Relaxed surfaces of Th2CN (P4/mmm)

Miller indices refer to the conventional cell with roughly a = 3.7 Å, c = 5.3 Å. A slab's termination, or an adsorbate's site, needn't be the most stable one. Unless it was free, the lattice is the bulk crystal's, which may come from another functional.

A (110) slab (6 C, 6 N and 12 Th atoms), relaxed in r2SCAN:
24
Lattice="5.273 0 0 0 5.2819 0 0 0 28.8248" pbc="T T F"
Th 0 0 7.887
Th 2.637 2.641 7.915
C 0 2.641 7.99
N 2.637 0 8.07
N 2.637 2.641 10.24
C 0 0 10.252
Th 2.637 0 10.51
Th 0 2.641 10.485
Th 0 0 13.12
N 2.637 0 13.12
C 0 2.641 13.097
Th 2.637 2.641 13.162
C 0 0 15.728
Th 2.637 0 15.663
Th 0 2.641 15.705
N 2.637 2.641 15.705
Th 0 0 18.34
Th 2.637 2.641 18.315
N 2.637 0 18.585
C 0 2.641 18.573
C 0 0 20.834
N 2.637 2.641 20.755
Th 2.637 0 20.909
Th 0 2.641 20.938

A (001) slab (3 C, 3 N and 6 Th atoms), relaxed in r2SCAN with the first 4 atoms held:
12
Lattice="3.7349 0 0 0 3.7349 0 0 0 28.8026" pbc="T T F"
C 0 0 13.083
Th 1.867 1.867 13.083
Th 0 0 15.72
N 1.867 1.867 15.72
Th 1.867 1.867 7.853
C 0 0 8.024
N 1.867 1.867 10.269
Th 0 0 10.457
Th 1.867 1.867 18.312
C 0 0 18.583
N 1.867 1.867 20.819
Th 0 0 20.904
